Relaxed structures: amorphous SiO2/HfO2 with an oxide layer of 75% Na and 25% B

Each slab has the added oxide between SiO2 below and HfO2 above. Learned potentials melted, quenched and relaxed it. DFT then relaxed only its middle, for up to 12 steps.

A slab (B2Hf24Na6O102Si24), relaxed in r2SCAN:
158
Lattice="10.5 0 0 0 10.5 0 0 0 29" pbc="T T F"
O 10.183 8.895 5.499
O 0.717 1.18 5.722
O 10.373 3.712 5.848
O 9.416 6.224 5.77
O 7.665 4.291 6.12
O 4.187 0.811 6.217
Si 0.645 10.102 6.194
O 5.076 3.48 6.262
Si 9.2 7.764 6.265
O 7.568 8.087 6.319
O 2.205 9.547 6.35
O 2.51 2.918 6.399
Si 9.216 4.729 6.424
Si 0.905 2.618 6.525
O 4.89 8.663 6.672
Si 3.995 2.358 6.791
O 5.842 6.102 6.829
Si 6.223 4.49 6.868
Si 3.746 9.859 6.89
Si 6.169 7.696 7.128
O 10.27 10.38 7.527
O 9.73 7.758 7.8
O 0.59 2.769 8.145
O 9.373 4.705 8.054
O 4.166 2.169 8.411
O 6.368 3.982 8.395
Si 9.988 9.17 8.541
O 3.679 10.112 8.511
O 6.127 0.39 8.693
O 6.428 7.874 8.751
Si 10.389 3.931 9.067
Si 4.596 0.791 9.173
O 0.977 9.071 9.161
O 8.571 9.499 9.218
Na 9.522 6.396 9.628
O 0.92 4.883 9.744
Si 7.318 10.455 9.758
Si 6.28 4.554 9.864
O 5.088 5.722 9.974
O 7.436 5.73 10.03
Si 6.262 6.915 10.092
O 9.469 3.284 10.218
Na 2.801 5.983 10.282
O 7.897 1.319 10.42
O 4.474 1.163 10.738
Si 1.437 8.612 10.702
O 6.263 3.373 10.94
O 0.659 7.134 10.909
O 2.963 8.358 10.867
O 6.508 9.765 10.944
Si 7.317 2.28 11.57
O 6.322 7.445 11.593
Si 9.725 3.711 11.741
O 2.877 3.022 11.829
O 0.539 9.424 11.865
O 9.673 5.306 12.023
Si 3.681 1.636 12.079
Si 0.461 6.261 12.252
Si 6.309 8.93 12.311
O 8.361 3.192 12.395
O 2.793 0.344 12.467
O 0.436 3.075 12.561
O 1.767 5.344 12.631
O 6.776 1.404 12.795
Si 1.88 3.717 12.917
O 4.828 9.09 12.938
O 4.508 1.992 13.426
O 0.028 7.265 13.437
Si 0.55 8.824 13.394
O 7.472 9.194 13.366
Si 3.363 9.633 13.39
O 2.163 8.557 13.691
Si 5.959 1.882 14.127
O 2.272 3.468 14.444
Na 8.363 4.155 14.436
O 10.217 9.633 14.497
O 8.815 1.726 14.879
O 6.279 3.288 14.853
O 3.558 10.211 14.869
Hf 8.264 10.252 14.928
O 6.158 0.666 15.182
Na 3.171 6.529 15.489
O 10.15 4.109 15.789
O 7.53 9.082 16.337
Hf 2.515 3.402 16.421
O 4.069 4.629 16.449
Hf 4.524 0.096 16.494
Hf 9.61 2.274 16.617
B 10.488 5.17 16.562
Hf 5.909 3.873 16.811
O 1.395 5.268 16.774
Na 0.605 9.638 16.761
O 9.126 0.382 17.046
O 1.231 1.806 16.989
O 4.261 2.012 17.025
O 9.606 6.016 17.145
O 6.361 5.709 17.166
O 7.838 3.13 17.282
O 4.456 7.853 17.528
O 2.925 9.671 17.461
B 3.181 8.359 17.708
O 2.125 7.534 18.006
O 5.818 10.442 18.02
Hf 7.855 9.747 18.131
O 9.544 8.63 18.548
O 2.322 3.684 18.568
O 9.944 2.937 18.723
Hf 5.621 6.656 18.727
O 5.857 3.405 18.821
Hf 1.981 5.654 18.817
Hf 8.939 6.811 18.883
O 7.108 7.955 18.953
Hf 5.258 1.562 19.138
Hf 1.548 1.821 19.073
Hf 8.11 3.163 19.339
O 3.826 5.916 19.547
O 3.416 0.947 19.6
O 7.321 1.251 19.569
O 7.451 5.387 19.563
O 0.166 5.933 19.623
Na 1.078 8.832 19.589
O 0.318 0.484 19.665
O 1.902 1.984 21.239
O 5.402 1.981 21.239
O 8.908 1.986 21.241
O 1.901 7.233 21.237
O 5.405 7.23 21.235
O 8.913 7.235 21.238
O 1.899 4.706 21.436
O 5.401 4.703 21.432
O 8.902 4.706 21.432
O 1.903 9.956 21.438
O 5.402 9.953 21.433
O 8.904 9.956 21.437
Hf 0.153 0.571 21.725
Hf 3.652 0.57 21.724
Hf 7.152 0.568 21.724
Hf 0.151 5.823 21.721
Hf 3.65 5.818 21.717
Hf 7.151 5.818 21.72
Hf 1.898 3.233 22.824
Hf 5.399 3.232 22.824
Hf 8.902 3.235 22.824
Hf 1.903 8.482 22.824
Hf 5.402 8.48 22.822
Hf 8.905 8.484 22.826
O 0.152 1.941 23.197
O 3.65 1.936 23.197
O 7.148 1.937 23.195
O 3.65 4.378 23.245
O 7.15 4.379 23.247
O 0.152 7.189 23.198
O 3.653 7.185 23.191
O 7.153 7.187 23.191
O 3.654 9.626 23.249
O 7.15 9.628 23.25
O 0.148 4.383 23.251
O 0.154 9.632 23.254

A slab (B2Hf24Na6O102Si24), relaxed in r2SCAN:
158
Lattice="10.5 0 0 0 10.5 0 0 0 28" pbc="T T F"
O 1.71 0.561 5.034
O 2.025 3.406 5.161
O 2.77 6.049 5.424
O 9.518 6.581 5.413
O 8.828 3.955 5.472
O 4.935 7.755 5.537
O 2.35 8.626 5.541
O 10.242 9.147 5.508
Si 1.447 2 5.755
O 10.325 1.927 5.877
Si 1.227 9.735 5.877
O 7.623 1.511 5.982
Si 3.375 7.465 5.992
Si 2.111 4.739 6.137
O 7.717 8.217 6.088
Si 8.882 2.516 6.249
Si 9.323 7.994 6.196
Si 9.522 5.212 6.256
Si 6.15 8.318 6.508
O 0.576 4.932 6.636
O 5.924 9.937 6.601
Si 6.875 0.625 7.148
O 2.175 1.933 7.212
O 3.033 4.495 7.433
O 1.116 10.161 7.467
O 8.635 5.38 7.624
O 3.365 7.484 7.617
O 9.944 7.774 7.702
O 8.842 2.826 7.847
O 5.944 7.46 7.888
O 8.086 10.448 7.994
O 5.98 1.523 8.141
Si 1.67 0.915 8.364
Si 8.258 4.146 8.599
Si 4.543 7.228 8.707
O 6.67 3.954 8.822
Si 3.389 4.396 8.992
O 2.927 0.321 9.162
Si 5.831 2.662 9.285
O 4.298 3.107 9.309
Si 9.89 7.831 9.336
O 0.787 1.763 9.433
O 4.196 5.769 9.381
Si 8.22 10.241 9.591
O 9.52 9.337 9.801
O 2.096 4.08 9.931
O 9.053 4.125 9.982
O 8.783 6.846 9.967
O 4.552 8.234 9.977
O 0.851 7.598 10.06
O 6.807 9.613 10.078
O 8.512 1.103 10.406
Si 1.428 2.744 10.59
Si 2.995 0.3 10.765
O 6.244 2.247 10.806
Si 5.46 9.259 10.904
O 4.545 0.111 11.117
O 2.108 9.59 11.327
O 2.506 1.753 11.36
Si 9.39 3.985 11.545
Si 8.222 6.551 11.504
Si 1.428 8.139 11.48
Si 7.582 1.69 11.603
O 0.348 3.257 11.664
O 6.81 5.873 11.662
Na 4.698 6.58 11.973
O 9.34 5.462 12.182
O 8.345 2.966 12.273
O 2.336 7.024 12.344
O 8.385 7.943 12.301
O 5.685 8.665 12.34
O 7.195 0.6 12.687
O 0.45 8.162 12.79
Na 4.897 1.578 12.887
B 1.339 7.216 13.389
Hf 7.447 9.147 13.491
Na 7.203 5.609 14.011
O 1.161 6.785 14.61
O 6.549 7.903 14.74
O 8.973 9.536 14.7
Na 10.475 0.859 14.799
O 4.937 0.923 14.877
O 1.312 9.635 15.371
Hf 10.356 8.263 15.532
Na 4.801 9.258 15.643
O 8.592 6.897 15.675
B 7.157 7.327 15.922
O 4.791 3.444 16.121
Si 4.9 1.788 16.203
O 6.593 5.966 16.269
O 0.376 1.385 16.968
O 3.52 1.298 17.094
O 6.289 1.503 17.078
O 7.039 8.183 17.056
O 3.259 8.871 17.115
O 0.043 6.761 17.249
Na 8.279 10.438 17.228
O 3.343 5.963 17.301
O 10.26 9.275 17.276
Hf 1.721 10.18 17.302
Hf 5.188 5.002 17.438
Hf 8.589 5.56 17.375
O 10.067 4.189 17.583
Hf 1.482 5.333 17.729
O 7.212 4.195 17.98
Hf 0.048 2.362 18.579
O 1.869 3.568 18.56
Hf 6.705 2.403 18.828
Hf 3.474 7.822 18.756
Hf 3.428 2.213 18.918
O 4.872 3.635 18.863
Hf 10.215 8.074 18.935
O 8.627 1.688 19.027
Hf 6.749 8.163 19.025
O 1.612 8.897 18.997
O 5.296 6.442 19.061
O 8.599 6.473 19.133
O 1.647 1.079 19.246
O 5.016 9.002 19.181
O 8.53 9.113 19.269
O 5.13 1.188 19.435
O 1.6 6.326 19.354
O 3.366 2.272 20.976
O 6.866 2.279 20.981
O 10.36 2.276 20.97
O 3.375 7.52 20.971
O 6.881 7.527 20.975
O 10.365 7.521 20.966
O 3.371 4.993 21.172
O 6.87 4.999 21.178
O 10.37 4.993 21.168
O 3.373 10.245 21.163
O 6.871 10.249 21.171
O 10.368 10.248 21.16
Hf 1.619 0.86 21.449
Hf 5.121 0.863 21.462
Hf 8.619 0.867 21.456
Hf 1.62 6.106 21.453
Hf 5.121 6.111 21.461
Hf 8.623 6.114 21.457
Hf 3.367 3.522 22.564
Hf 6.868 3.529 22.568
Hf 10.366 3.523 22.56
Hf 3.372 8.774 22.554
Hf 6.876 8.777 22.56
Hf 10.371 8.775 22.55
O 1.611 2.226 22.925
O 5.114 2.229 22.938
O 8.619 2.233 22.933
O 1.62 7.478 22.92
O 5.126 7.479 22.93
O 8.631 7.483 22.932
O 1.618 4.67 22.988
O 5.115 4.672 22.992
O 8.62 4.677 22.989
O 1.622 9.92 22.975
O 5.121 9.92 22.984
O 8.624 9.927 22.982

A slab (B2Hf24Na6O102Si24), relaxed in r2SCAN:
158
Lattice="10.5 0 0 0 10.5 0 0 0 28" pbc="T T F"
O 8.546 9.016 5.155
O 9.991 1.163 5.352
O 8.214 6.169 5.385
O 1.482 3.083 5.781
O 9.409 3.753 5.798
Si 7.879 7.685 5.919
Si 9.007 10.452 5.907
O 6.736 4.058 5.981
O 7.59 0.715 6.124
Si 10.462 2.546 6.141
O 2.165 5.665 6.064
O 6.249 7.796 6.074
Si 8.198 4.75 6.228
O 4.088 3.887 6.401
O 3.49 7.952 6.368
Si 2.477 4.132 6.549
O 5.176 10.099 6.59
Si 4.969 8.501 6.812
Si 5.566 3.624 7.029
Si 2.273 7.023 6.962
O 0.841 7.789 7.011
Si 6.334 0.602 7.142
O 9.816 9.944 7.232
O 5.664 2.043 7.342
O 8.616 7.689 7.356
O 10.492 2.224 7.724
Si 10.016 8.405 7.733
O 8.33 4.993 7.845
O 2.137 4.033 8.134
O 5.89 4.426 8.428
O 4.992 8.235 8.401
O 6.987 0.029 8.507
O 2.608 6.528 8.487
Si 7.31 4.896 9.109
Si 0.083 1.763 9.248
O 1.171 0.567 9.316
Si 2.506 5.13 9.287
O 10.264 8.193 9.283
O 9.138 1.155 9.553
O 2.691 8.967 9.671
Si 7.833 0.304 9.863
Si 4.258 8.454 9.851
O 7.492 3.551 10.038
O 3.838 4.71 10.049
O 7.435 6.23 10.028
O 0.435 2.841 10.4
O 1.373 5.308 10.403
Si 1.781 10.084 10.423
O 8.329 9.432 10.564
Si 9.739 8.678 10.709
O 4.926 9.685 10.712
O 9.455 4.93 10.782
O 4.333 7.207 10.901
O 5.109 2.702 10.984
O 7.101 1.114 11.056
Si 6.705 2.679 11.14
Si 0.385 4.279 11.168
Si 8.504 6.104 11.269
O 0.523 9.459 11.329
Si 4.194 3.969 11.438
O 2.691 0.417 11.462
O 9.435 7.4 11.645
Si 4.045 10.139 12.032
O 2.875 3.549 12.214
O 5.262 4.917 12.287
Si 4.066 7.293 12.542
O 7.15 3.202 12.635
O 7.756 5.777 12.627
O 3.311 8.772 12.658
O 0.486 4.363 12.767
O 4.712 0.529 13.112
Si 6.641 4.712 13.135
O 3.04 6.225 13.149
Na 1.023 7.304 13.106
O 5.466 7.582 13.342
Na 2.691 1.613 13.476
Na 6.828 0.832 13.58
Hf 2.198 4.418 14.017
O 3.965 3.522 14.548
B 5.807 7.917 14.642
Na 9.625 4.129 14.715
O 6.719 4.904 14.695
O 6.447 9.103 14.946
O 1.281 2.823 15.005
O 1.107 5.791 15.116
Na 4.605 0.184 15.219
O 5.926 2.246 15.175
B 5.027 3.268 15.307
O 5.5 7.08 15.676
O 2.649 0.483 16.246
O 5.204 3.953 16.54
Hf 6.582 5.693 16.614
O 8.232 0.645 16.754
O 7.915 4.022 16.848
O 7.955 7.349 16.797
O 2.963 7.608 16.79
Hf 1.635 2.202 16.908
O 2.485 4.196 16.904
Hf 6.998 9.392 16.938
Hf 1.585 6.061 17.007
O 5.757 0.414 17.052
Hf 6.609 2.224 17.159
Hf 1.888 9.366 17.194
O 0.384 7.971 17.285
O 10.329 2.638 17.727
O 0.634 0.294 17.783
O 10.416 5.597 18.056
O 5.268 5.785 18.189
O 5.725 8.619 18.222
Hf 9.223 7.373 18.33
Hf 9.341 0.755 18.386
Hf 3.99 4.033 18.373
Hf 9.118 4.09 18.435
Na 4.21 0.636 18.483
Hf 4.19 7.487 18.465
O 5.388 2.62 18.625
O 2.656 2.43 18.737
O 8.443 9.322 18.666
O 8.038 2.299 18.898
O 7.995 5.8 18.912
O 2.744 5.868 18.877
O 2.837 9.21 18.869
O 3.952 0.559 20.531
O 9.204 0.562 20.54
O 3.951 4.063 20.533
O 9.201 4.065 20.54
O 3.953 7.562 20.531
O 9.204 7.561 20.538
O 1.425 0.567 20.73
O 6.677 0.569 20.73
O 1.423 4.066 20.728
O 6.676 4.068 20.731
O 1.426 7.565 20.73
O 6.677 7.568 20.732
Hf 2.539 2.317 21.015
Hf 7.791 2.317 21.022
Hf 2.54 5.816 21.016
Hf 7.791 5.817 21.024
Hf 2.541 9.316 21.016
Hf 7.792 9.317 21.023
Hf 5.204 0.565 22.116
Hf 10.456 0.566 22.123
Hf 5.204 4.066 22.117
Hf 10.456 4.066 22.122
Hf 5.204 7.566 22.117
Hf 10.456 7.565 22.122
O 1.102 2.317 22.544
O 3.909 2.314 22.486
O 6.35 2.317 22.544
O 9.161 2.317 22.495
O 1.104 5.815 22.542
O 3.911 5.817 22.487
O 6.351 5.816 22.545
O 9.162 5.818 22.498
O 1.103 9.317 22.543
O 3.911 9.314 22.489
O 6.351 9.319 22.544
O 9.162 9.313 22.497

A slab (B2Hf24Na6O102Si24), relaxed in r2SCAN:
158
Lattice="10.5 0 0 0 10.5 0 0 0 28" pbc="T T F"
O 1.194 2.421 5.002
O 9.444 0.815 5.362
O 3.773 2.955 5.427
O 1.853 4.984 5.385
O 1.628 7.661 5.48
O 5.391 8.342 5.636
Si 2.246 3.444 5.72
O 3.962 6.274 5.706
O 7.312 9.922 5.661
O 5.031 0.62 5.776
Si 0.433 1.247 5.824
O 1.341 10.381 5.781
O 9.752 8.802 5.951
Si 2.404 6.354 6.075
O 6.418 5.698 6.207
Si 0.856 8.887 6.218
Si 5.823 9.786 6.25
Si 8.786 10.09 6.214
Si 4.861 2.137 6.335
O 6.269 3.005 6.346
Si 5.295 6.881 6.35
Si 6.443 4.4 7.199
O 0.125 1.775 7.327
O 2.088 3.343 7.319
O 2.34 6.485 7.704
O 1.108 8.76 7.816
O 8.699 10.322 7.829
O 4.353 1.982 7.886
O 5.719 9.681 7.878
O 5.27 7.155 7.952
O 5.158 4.375 8.195
O 7.704 4.504 8.23
Si 0.986 2.712 8.307
Si 1.553 7.498 8.717
Si 5.941 8.342 8.807
Si 4.575 3.095 9.027
O 0.121 3.906 8.955
O 7.547 8.317 9.094
O 0.296 6.626 9.25
Si 8.302 9.763 9.259
O 1.455 1.725 9.487
O 3.227 3.656 9.685
O 7.294 0.347 9.91
Si 7.754 4.447 9.878
Si 0.102 5.182 9.947
O 2.357 8.087 9.991
O 5.46 2.338 10.186
O 5.241 8.492 10.248
O 9.619 9.576 10.177
O 7.942 2.899 10.343
O 6.406 5.115 10.492
O 9.065 5.212 10.506
Si 6.893 1.714 10.674
Si 1.66 1.375 11.039
O 1.328 4.985 11.002
O 2.619 0.073 11.059
Si 2.686 4.097 11.145
Si 2.363 8.994 11.344
O 0.239 0.939 11.729
Si 10.116 9.93 11.674
O 2.233 2.675 11.843
O 3.9 4.932 11.768
Si 5.521 5.212 11.9
Si 5.185 8.294 11.856
O 0.858 8.911 12.043
O 6.989 1.267 12.232
O 5.61 6.811 12.29
O 3.607 8.507 12.26
O 6.141 9.337 12.659
O 8.85 9.791 12.668
O 6.195 4.356 13.008
Na 8.323 5.491 13.085
Si 7.356 10.385 13.092
Na 0.882 2.799 14.129
O 10.289 4.811 14.09
Na 6.638 2.564 14.256
O 7.315 0.266 14.618
Na 10.039 8.148 14.579
O 2.802 0.688 14.729
Na 5.897 5.695 14.807
O 7.949 7.076 14.799
O 3.045 3.159 14.896
O 8.221 3.914 14.936
Na 5.11 9.881 14.953
B 9.405 4.643 15.055
B 3.34 1.852 15.179
O 4.171 1.621 16.307
O 9.486 5.143 16.392
O 4.042 5.644 16.511
O 9.163 9.105 16.469
O 9.229 1.919 16.6
O 1.387 8.885 16.593
O 3.9 8.897 16.562
O 6.586 9.018 16.637
O 6.701 2.035 16.662
O 1.538 5.556 16.666
Hf 7.87 7.37 16.686
O 1.566 2.01 16.783
Hf 2.697 3.892 16.838
O 6.831 5.455 16.807
Hf 2.644 0.108 16.907
Hf 7.969 0.26 16.878
Hf 7.995 3.658 17.008
Hf 2.748 7.234 17.09
Hf 5.317 1.932 18.136
Hf 0.087 5.443 18.141
O 9.42 7.154 18.098
Hf 10.481 8.961 18.11
Hf 0.064 1.953 18.159
O 4.174 3.668 18.156
Hf 5.36 5.492 18.169
Hf 5.284 8.963 18.189
O 4.101 0.221 18.364
O 9.373 0.199 18.406
O 9.419 3.717 18.467
O 4.115 7.224 18.522
O 1.392 0.148 18.564
O 6.67 0.236 18.564
O 6.632 3.69 18.646
O 1.455 3.79 18.578
O 1.406 7.232 18.636
O 6.624 7.271 18.586
O 0.258 1.973 20.277
O 5.508 1.972 20.279
O 0.257 5.475 20.276
O 5.507 5.474 20.278
O 0.257 8.975 20.276
O 5.507 8.972 20.276
O 2.786 1.966 20.473
O 8.036 1.967 20.474
O 2.785 5.464 20.473
O 8.036 5.465 20.475
O 2.785 8.966 20.473
O 8.035 8.966 20.472
Hf 1.672 0.216 20.762
Hf 6.922 0.215 20.761
Hf 1.673 3.716 20.761
Hf 6.923 3.717 20.762
Hf 1.673 7.216 20.759
Hf 6.923 7.216 20.761
Hf 4.258 1.965 21.863
Hf 9.509 1.966 21.863
Hf 4.258 5.465 21.862
Hf 9.509 5.466 21.861
Hf 4.259 8.964 21.861
Hf 9.509 8.966 21.862
O 0.304 0.221 22.235
O 5.554 0.217 22.233
O 0.304 3.721 22.232
O 5.553 3.72 22.234
O 0.304 7.221 22.232
O 5.554 7.22 22.234
O 3.113 0.215 22.287
O 8.364 0.216 22.286
O 3.112 3.715 22.288
O 8.363 3.716 22.29
O 3.113 7.214 22.285
O 8.364 7.216 22.287

A slab (B2Hf24Na6O102Si24), relaxed in r2SCAN:
158
Lattice="10.5 0 0 0 10.5 0 0 0 28" pbc="T T F"
O 4.05 3.231 5.113
O 6.595 4.036 5.185
O 1.349 4.02 5.365
O 7.47 6.649 5.376
O 6.12 1.372 5.522
O 5.039 7.69 5.531
O 3.249 5.728 5.595
Si 5.555 2.891 5.697
O 6.96 9.418 5.732
Si 2.902 4.169 5.845
O 9.084 4.483 5.784
Si 7.578 5.099 5.949
Si 6.583 7.89 6.012
O 8.576 0.774 6.204
Si 0.034 3.964 6.349
Si 3.808 7.034 6.359
Si 7.029 0.372 6.458
O 2.605 8.134 6.469
O 0.008 2.388 6.737
O 0.534 10.145 6.701
Si 9.966 0.881 7.014
O 5.448 2.96 7.304
O 2.979 3.756 7.436
Si 1.488 8.949 7.355
O 0.316 5.029 7.541
O 6.995 5.216 7.485
O 6.71 7.757 7.636
O 4.504 6.445 7.733
O 0.514 7.755 7.911
O 6.599 0.377 8.083
Si 6.077 6.374 8.203
Si 4.164 3.02 8.261
O 2.411 9.719 8.441
O 9.461 0.794 8.543
Si 0.559 6.25 8.552
O 3.743 1.508 8.669
O 1.991 5.972 9.242
Si 2.668 0.531 9.393
O 1.255 1.283 9.617
O 9.823 6.146 9.568
Si 6.56 10.436 9.63
O 4.708 3.597 9.667
Na 8.001 4.16 9.833
O 6.008 6.587 9.815
O 5.38 9.288 9.811
Si 10.173 1.197 9.983
O 7.869 9.704 10.163
O 6.248 1.368 10.326
O 9.784 2.722 10.525
O 3.582 7.58 10.535
Si 5.19 7.856 10.54
Si 2.44 6.48 10.702
O 3.169 0.108 10.897
Si 5.499 2.741 10.898
O 9.892 0.098 11.135
Si 9.921 6.571 11.15
O 1.015 7.049 11.35
O 8.898 7.774 11.339
O 6.513 3.768 11.509
Si 8.684 9.461 11.635
O 2.962 5.369 11.738
B 4.122 0.636 11.783
O 4.341 1.991 11.809
O 9.451 5.118 11.789
Si 10.071 3.547 11.972
O 1.193 3.877 12.059
O 5.661 7.863 12.087
B 2.008 4.815 12.572
Na 7.113 5.677 12.594
O 7.319 9.862 12.575
Na 1.429 9.213 12.693
O 4.708 10.265 12.65
Si 5.917 9.209 13.073
O 9.619 9.27 13.095
O 9.546 2.811 13.231
O 1.91 5.323 13.844
O 10.344 6.945 13.796
O 7.757 7.317 14.068
Na 9.346 0.772 14.185
Si 9.171 8.072 14.154
Si 1.191 6.616 14.625
Na 4.439 6.816 14.619
O 5.716 8.763 14.586
O 2.136 7.927 14.697
Na 10.138 3.986 14.997
O 9.106 8.774 15.605
O 0.753 5.988 16.033
Hf 7.148 8.162 16.095
O 5.999 6.323 16.265
O 9.229 0.678 16.389
O 1.226 10.271 16.436
O 1.02 3.099 16.561
O 3.485 3.172 16.64
O 6.256 3.166 16.572
O 8.751 3.361 16.614
O 6.686 10.21 16.644
O 3.722 10.26 16.64
O 8.511 6.54 16.696
O 3.299 6.589 16.657
Hf 2.447 8.62 16.745
Hf 7.513 1.541 17.007
Hf 2.253 1.439 17.058
Hf 2.202 4.79 17.057
Hf 7.373 4.886 17.057
O 0.815 8.227 17.812
Hf 10.101 10.162 17.849
O 6.042 8.235 17.944
Hf 4.885 3.127 18.14
Hf 10.114 3.142 18.139
Hf 4.821 6.617 18.08
Hf 9.941 6.737 18.1
Hf 5.117 10.093 18.104
O 0.765 1.361 18.399
O 6.017 1.414 18.426
O 0.734 4.948 18.37
O 5.986 4.924 18.477
O 3.564 8.44 18.514
O 8.893 8.505 18.528
O 3.505 1.468 18.613
O 8.708 1.511 18.637
O 3.492 4.879 18.603
O 8.726 4.903 18.624
O 4.682 3.18 20.247
O 9.932 3.182 20.242
O 4.68 6.679 20.241
O 9.929 6.68 20.235
O 4.685 10.184 20.247
O 9.934 10.185 20.24
O 2.152 3.181 20.441
O 7.401 3.179 20.44
O 2.149 6.682 20.43
O 7.4 6.681 20.43
O 2.155 10.184 20.441
O 7.402 10.18 20.437
Hf 3.269 1.433 20.731
Hf 8.518 1.43 20.724
Hf 3.266 4.933 20.725
Hf 8.516 4.931 20.719
Hf 3.266 8.431 20.723
Hf 8.516 8.43 20.717
Hf 0.677 3.181 21.83
Hf 5.93 3.179 21.832
Hf 0.677 6.681 21.822
Hf 5.929 6.678 21.825
Hf 0.679 10.18 21.828
Hf 5.93 10.178 21.832
O 4.632 1.434 22.211
O 9.88 1.433 22.202
O 1.821 4.934 22.249
O 4.63 4.934 22.202
O 7.074 4.932 22.247
O 9.879 4.936 22.198
O 1.824 8.428 22.247
O 4.632 8.429 22.197
O 7.075 8.427 22.247
O 9.881 8.432 22.192
O 1.823 1.432 22.255
O 7.074 1.428 22.251

A slab (B2Hf24Na6O102Si24), relaxed in r2SCAN:
158
Lattice="10.5 0 0 0 10.5 0 0 0 28" pbc="T T F"
O 5.556 5.339 5.123
O 2.915 6.08 5.15
O 4.749 7.971 5.244
O 3.831 10.454 5.163
O 6.627 9.704 5.267
O 1.243 9.675 5.398
Si 4.431 6.442 5.629
O 7.293 3.114 5.675
O 9.223 9.119 5.665
Si 5.069 9.499 5.702
O 1.045 4.351 5.784
O 0.517 7.113 5.782
Si 2.395 0.167 5.961
O 1.891 1.73 6.016
Si 1.555 5.878 6.04
O 9.864 2.401 6.087
Si 6.113 4.17 6.122
Si 0.204 8.68 6.174
Si 7.862 9.688 6.343
Si 0.844 2.901 6.52
O 4.822 3.277 6.594
Si 8.362 2.306 6.653
O 8.015 0.734 6.832
O 4.457 6.346 7.243
O 5.171 9.845 7.302
O 2.683 10.059 7.448
O 6.718 4.893 7.46
O 1.917 5.953 7.621
O 7.599 8.615 7.558
O 0.293 8.938 7.781
O 8.348 3.036 8.124
O 0.941 3.118 8.134
Si 4.509 2.993 8.174
Si 3.371 5.82 8.306
Si 4.021 10.445 8.283
O 3.85 1.557 8.373
Si 7.117 3.914 8.704
O 3.652 4.265 8.723
O 5.882 2.92 9.073
Si 7.761 8.74 9.201
Si 0.21 9.163 9.393
O 9.131 9.499 9.596
Si 0.647 3.135 9.691
O 3.413 6.676 9.655
O 4.045 9.777 9.714
O 7.684 7.268 9.859
O 6.638 9.694 9.937
O 1.133 10.428 9.851
O 7.574 4.67 10.014
O 9.807 2.298 10.117
O 0.48 4.654 10.181
O 1.907 2.39 10.421
O 0.6 7.957 10.388
Si 5.253 9.402 10.721
Si 7.743 6.022 10.907
Si 1.573 0.926 11.041
Si 3.797 6.963 11.213
O 5.159 7.88 11.16
Na 6.557 1.752 11.405
B 9.627 1.822 11.393
O 9.195 5.978 11.623
Si 0.064 5.128 11.682
O 2.757 8.038 11.866
O 2.792 0.487 11.953
O 0.247 1.181 11.977
O 4.002 5.616 12.045
Si 1.134 7.802 11.97
O 5.108 10.456 11.967
O 6.716 5.973 12.1
O 8.609 2.03 12.223
O 1.16 6.162 12.241
B 3.913 0.212 12.673
O 0.102 3.894 12.698
O 0.346 8.555 13.095
Na 2.351 4.368 13.334
Hf 5.447 5.312 13.513
Hf 10.046 2.289 13.906
O 3.919 0.25 14.002
Na 9.099 7.435 14.048
O 4.531 3.586 14.053
O 9.923 0.395 14.318
O 4.78 6.777 14.545
O 7.116 4.979 14.665
O 1.232 2.559 15.002
O 2.154 8.629 15.337
O 9.028 3.242 15.364
Si 8.277 4.638 15.642
Hf 0.431 9.912 15.611
O 2.801 5.079 15.652
O 9.391 5.882 15.784
Hf 3.278 7.023 15.785
Hf 3.874 3.429 15.946
Hf 3.68 10.204 15.882
O 9.631 8.635 16.341
O 4.678 8.623 16.452
O 4.796 1.194 16.695
O 1.992 0.193 16.816
O 5.368 4.238 16.845
O 10.067 0.98 16.86
Hf 0.756 2.719 16.976
O 8.148 4.716 17.378
Si 9.653 5.549 17.4
O 2.606 2.89 17.489
O 0.443 4.641 17.462
O 6.95 7.502 17.645
O 3.255 7.034 17.786
Hf 8.617 8.444 18.002
O 7.527 10.207 18.072
Hf 5.121 7.809 18.307
Hf 5.912 0.944 18.376
O 7.463 2.313 18.38
Hf 6.332 4.2 18.532
O 9.704 6.695 18.52
Na 1.441 8.316 18.486
Hf 9.097 1.038 18.564
Na 2.569 4.9 18.748
Na 2.599 1.112 18.919
O 10.36 2.502 18.978
O 4.887 9.74 19.018
O 9.958 9.675 19.042
O 5.044 2.684 19.078
O 5.263 5.911 19.077
O 1.127 0.899 20.675
O 6.377 0.899 20.673
O 1.128 4.399 20.677
O 6.378 4.4 20.675
O 1.131 7.893 20.68
O 6.379 7.896 20.676
O 3.85 0.907 20.869
O 9.1 0.898 20.867
O 3.849 4.409 20.871
O 9.101 4.402 20.871
O 3.85 7.904 20.87
O 9.102 7.898 20.87
Hf 10.216 2.65 21.158
Hf 4.965 2.657 21.157
Hf 4.968 6.156 21.159
Hf 10.219 6.15 21.162
Hf 10.216 9.649 21.158
Hf 4.966 9.655 21.157
Hf 2.38 0.905 22.259
Hf 7.628 0.898 22.258
Hf 2.38 4.405 22.263
Hf 7.631 4.399 22.26
Hf 2.383 7.903 22.264
Hf 7.631 7.898 22.26
O 1.084 2.655 22.633
O 6.334 2.653 22.631
O 1.089 6.15 22.638
O 6.338 6.15 22.633
O 1.085 9.655 22.632
O 6.333 9.653 22.632
O 8.775 2.647 22.681
O 3.526 2.656 22.683
O 3.532 6.157 22.69
O 8.78 6.15 22.688
O 8.775 9.649 22.682
O 3.526 9.656 22.682
